Relaxed surfaces of ReTa2Au2 (I4/mmm)

Miller indices refer to the conventional cell with roughly a = 3.3 Å, c = 15.5 Å. A slab's termination, or an adsorbate's site, needn't be the most stable one. Unless it was free, the lattice is the bulk crystal's, which may come from another functional.

A (001) slab (4 Au, 2 Re and 4 Ta atoms), relaxed in RPBE:
10
Lattice="3.3412 0 0 0 3.3412 0 0 0 28.8592" pbc="T T F"
Au 0 0 7.292
Ta 1.671 1.671 8.967
Re 0 0 10.553
Ta 1.671 1.671 12.041
Au 0 0 13.629
Au 1.671 1.671 15.23
Ta 0 0 16.818
Re 1.671 1.671 18.307
Ta 0 0 19.892
Au 1.671 1.671 21.568

A (001) slab with H added as an adsorbate (16 Au, 1 H, 8 Re and 16 Ta atoms), relaxed in RPBE with the first 20 atoms held:
41
Lattice="6.6825 0 0 0 6.6825 0 0 0 28.8592" pbc="T T F"
Au 0 0 6.042
Au 3.341 0 6.042
Au 0 3.341 6.042
Au 3.341 3.341 6.042
Ta 1.671 1.671 7.717
Ta 5.012 1.671 7.717
Ta 1.671 5.012 7.717
Ta 5.012 5.012 7.717
Re 0 0 9.303
Re 3.341 0 9.303
Re 0 3.341 9.303
Re 3.341 3.341 9.303
Ta 1.671 1.671 10.791
Ta 5.012 1.671 10.791
Ta 1.671 5.012 10.791
Ta 5.012 5.012 10.791
Au 0 0 12.379
Au 3.341 0 12.379
Au 0 3.341 12.379
Au 3.341 3.341 12.379
Au 1.668 1.671 13.999
Au 5.014 1.671 13.999
Au 1.666 5.012 13.96
Au 5.016 5.012 13.96
Ta 0 3.38 15.588
Ta 3.341 3.387 15.57
Ta 0 6.643 15.588
Ta 3.341 6.636 15.57
Re 1.671 1.671 17.007
Re 5.012 1.671 17.007
Re 1.683 5.012 17.102
Re 4.999 5.012 17.102
Ta 3.341 0.123 18.623
Ta 3.341 3.219 18.623
Ta 0 0.251 18.655
Ta 0 3.091 18.655
Au 1.623 5.012 20.076
Au 5.059 5.012 20.076
Au 1.779 1.671 20.51
Au 4.904 1.671 20.51
H 0 5.012 20.962

A (001) slab with H added as an adsorbate (16 Au, 1 H, 8 Re and 16 Ta atoms), relaxed in RPBE with the first 20 atoms held:
41
Lattice="6.6825 0 0 0 6.6825 0 0 0 28.8592" pbc="T T F"
Au 0 0 6.042
Au 3.341 0 6.042
Au 0 3.341 6.042
Au 3.341 3.341 6.042
Ta 1.671 1.671 7.717
Ta 5.012 1.671 7.717
Ta 1.671 5.012 7.717
Ta 5.012 5.012 7.717
Re 0 0 9.303
Re 3.341 0 9.303
Re 0 3.341 9.303
Re 3.341 3.341 9.303
Ta 1.671 1.671 10.791
Ta 5.012 1.671 10.791
Ta 1.671 5.012 10.791
Ta 5.012 5.012 10.791
Au 0 0 12.379
Au 3.341 0 12.379
Au 0 3.341 12.379
Au 3.341 3.341 12.379
Au 1.67 1.67 13.958
Au 5.012 1.67 13.958
Au 1.669 5.011 13.999
Au 5.014 5.011 13.999
Ta 0 0.047 15.583
Ta 3.341 0.04 15.579
Ta 0 3.296 15.586
Ta 3.341 3.288 15.571
Re 1.664 5.017 17.001
Re 5.019 5.017 17.001
Re 1.668 1.664 17.102
Re 5.014 1.664 17.102
Ta 3.341 3.501 18.627
Ta 0 3.575 18.621
Ta 3.341 6.454 18.622
Ta 0 6.497 18.721
Au 1.757 1.684 20.054
Au 4.925 1.684 20.054
H 0 0.865 20.524
Au 1.738 4.88 20.532
Au 4.944 4.88 20.532

A (001) slab with H added as an adsorbate (16 Au, 1 H, 8 Re and 16 Ta atoms), relaxed in RPBE with the first 20 atoms held:
41
Lattice="6.6825 0 0 0 6.6825 0 0 0 28.8592" pbc="T T F"
Au 0 0 6.042
Au 3.341 0 6.042
Au 0 3.341 6.042
Au 3.341 3.341 6.042
Ta 1.671 1.671 7.717
Ta 5.012 1.671 7.717
Ta 1.671 5.012 7.717
Ta 5.012 5.012 7.717
Re 0 0 9.303
Re 3.341 0 9.303
Re 0 3.341 9.303
Re 3.341 3.341 9.303
Ta 1.671 1.671 10.791
Ta 5.012 1.671 10.791
Ta 1.671 5.012 10.791
Ta 5.012 5.012 10.791
Au 0 0 12.379
Au 3.341 0 12.379
Au 0 3.341 12.379
Au 3.341 3.341 12.379
Au 1.67 1.67 13.953
Au 5.012 1.67 13.983
Au 1.67 5.012 13.983
Au 5.012 5.012 14.007
Ta 0.029 0.029 15.579
Ta 3.311 0.029 15.578
Ta 0.029 3.311 15.578
Ta 3.311 3.311 15.577
Re 5.011 5.011 16.996
Re 1.671 1.671 17.095
Re 5.012 1.669 17.06
Re 1.669 5.012 17.06
Ta 3.467 3.467 18.634
Ta 6.552 3.473 18.635
Ta 6.548 6.548 18.636
Ta 3.473 6.552 18.635
Au 1.669 1.669 20.049
Au 5.009 1.672 20.299
Au 1.672 5.009 20.299
Au 5.007 5.007 20.57
H 1.667 1.667 21.681

A (001) slab (16 Au, 8 Re and 16 Ta atoms), relaxed in RPBE with the first 20 atoms held:
40
Lattice="6.6825 0 0 0 6.6825 0 0 0 28.8592" pbc="T T F"
Au 0 0 6.042
Au 3.341 0 6.042
Au 0 3.341 6.042
Au 3.341 3.341 6.042
Ta 1.671 1.671 7.717
Ta 5.012 1.671 7.717
Ta 1.671 5.012 7.717
Ta 5.012 5.012 7.717
Re 0 0 9.303
Re 3.341 0 9.303
Re 0 3.341 9.303
Re 3.341 3.341 9.303
Ta 1.671 1.671 10.791
Ta 5.012 1.671 10.791
Ta 1.671 5.012 10.791
Ta 5.012 5.012 10.791
Au 0 0 12.379
Au 3.341 0 12.379
Au 0 3.341 12.379
Au 3.341 3.341 12.379
Au 1.672 1.671 13.957
Au 5.011 1.671 13.957
Au 1.671 5.012 14.001
Au 5.011 5.012 14.001
Ta 0 0.047 15.576
Ta 3.341 0.045 15.581
Ta 0 3.296 15.577
Ta 3.341 3.296 15.58
Re 1.671 5.012 17.007
Re 5.012 5.012 17.007
Re 1.669 1.671 17.096
Re 5.014 1.671 17.096
Ta 0 3.533 18.644
Ta 3.341 3.533 18.647
Ta 0 6.5 18.639
Ta 3.341 6.479 18.648
Au 1.678 1.671 20.067
Au 5.004 1.671 20.067
Au 1.654 5.013 20.525
Au 5.029 5.013 20.525

A (001) slab with Cl added as an adsorbate (16 Au, 1 Cl, 8 Re and 16 Ta atoms), relaxed in RPBE with the first 20 atoms held:
41
Lattice="6.6825 0 0 0 6.6825 0 0 0 28.8592" pbc="T T F"
Au 0 0 6.042
Au 3.341 0 6.042
Au 0 3.341 6.042
Au 3.341 3.341 6.042
Ta 1.671 1.671 7.717
Ta 5.012 1.671 7.717
Ta 1.671 5.012 7.717
Ta 5.012 5.012 7.717
Re 0 0 9.303
Re 3.341 0 9.303
Re 0 3.341 9.303
Re 3.341 3.341 9.303
Ta 1.671 1.671 10.791
Ta 5.012 1.671 10.791
Ta 1.671 5.012 10.791
Ta 5.012 5.012 10.791
Au 0 0 12.379
Au 3.341 0 12.379
Au 0 3.341 12.379
Au 3.341 3.341 12.379
Au 1.671 1.67 13.955
Au 5.012 1.665 14.004
Au 1.671 5.012 13.955
Au 5.012 5.017 14.004
Ta 0.058 0 15.592
Ta 3.283 0 15.592
Ta 0.052 3.341 15.576
Ta 3.29 3.341 15.576
Re 5.012 1.667 16.996
Re 5.012 5.016 16.996
Re 1.671 1.683 17.117
Re 1.671 5 17.117
Ta 3.592 0 18.63
Ta 6.431 0 18.63
Ta 3.535 3.341 18.617
Ta 6.489 3.341 18.617
Au 1.671 1.731 20.055
Au 1.671 4.951 20.055
Au 5.012 1.755 20.534
Au 5.012 4.928 20.534
Cl 1.671 0 21.986

A (001) slab with Cl added as an adsorbate (16 Au, 1 Cl, 8 Re and 16 Ta atoms), relaxed in RPBE with the first 20 atoms held:
41
Lattice="6.6825 0 0 0 6.6825 0 0 0 28.8592" pbc="T T F"
Au 0 0 6.042
Au 3.341 0 6.042
Au 0 3.341 6.042
Au 3.341 3.341 6.042
Ta 1.671 1.671 7.717
Ta 5.012 1.671 7.717
Ta 1.671 5.012 7.717
Ta 5.012 5.012 7.717
Re 0 0 9.303
Re 3.341 0 9.303
Re 0 3.341 9.303
Re 3.341 3.341 9.303
Ta 1.671 1.671 10.791
Ta 5.012 1.671 10.791
Ta 1.671 5.012 10.791
Ta 5.012 5.012 10.791
Au 0 0 12.379
Au 3.341 0 12.379
Au 0 3.341 12.379
Au 3.341 3.341 12.379
Au 1.671 1.671 13.98
Au 5.012 1.671 13.98
Au 1.671 5.012 13.98
Au 5.012 5.012 13.98
Ta 0 0 15.571
Ta 3.341 0 15.572
Ta 0 3.341 15.572
Ta 3.341 3.341 15.557
Re 1.657 1.657 17.07
Re 5.025 1.657 17.07
Re 1.657 5.025 17.07
Re 5.025 5.025 17.07
Ta 3.341 0 18.555
Ta 0 3.341 18.555
Ta 3.341 3.341 18.611
Ta 0 0 18.697
Au 1.825 1.825 20.271
Au 4.857 1.825 20.271
Au 1.825 4.857 20.271
Au 4.857 4.857 20.271
Cl 6.682 6.682 21.479

A (001) slab with Cl added as an adsorbate (16 Au, 1 Cl, 8 Re and 16 Ta atoms), relaxed in RPBE with the first 20 atoms held:
41
Lattice="6.6825 0 0 0 6.6825 0 0 0 28.8592" pbc="T T F"
Au 0 0 6.042
Au 3.341 0 6.042
Au 0 3.341 6.042
Au 3.341 3.341 6.042
Ta 1.671 1.671 7.717
Ta 5.012 1.671 7.717
Ta 1.671 5.012 7.717
Ta 5.012 5.012 7.717
Re 0 0 9.303
Re 3.341 0 9.303
Re 0 3.341 9.303
Re 3.341 3.341 9.303
Ta 1.671 1.671 10.791
Ta 5.012 1.671 10.791
Ta 1.671 5.012 10.791
Ta 5.012 5.012 10.791
Au 0 0 12.379
Au 3.341 0 12.379
Au 0 3.341 12.379
Au 3.341 3.341 12.379
Au 1.671 1.671 13.946
Au 5.012 1.671 13.981
Au 1.67 5.012 13.98
Au 5.012 5.012 14.01
Ta 0.038 0.037 15.579
Ta 3.303 0.037 15.579
Ta 0.038 3.304 15.579
Ta 3.303 3.304 15.579
Re 5.011 5.012 16.971
Re 1.67 1.671 17.123
Re 5.011 1.671 17.055
Re 1.67 5.012 17.057
Ta 3.505 3.503 18.618
Ta 6.518 3.504 18.618
Ta 3.505 6.521 18.618
Ta 6.518 6.52 18.618
Au 1.671 1.671 20.005
Au 5.012 1.671 20.308
Au 1.668 5.012 20.301
Au 5.011 5.012 20.595
Cl 1.681 1.671 22.392
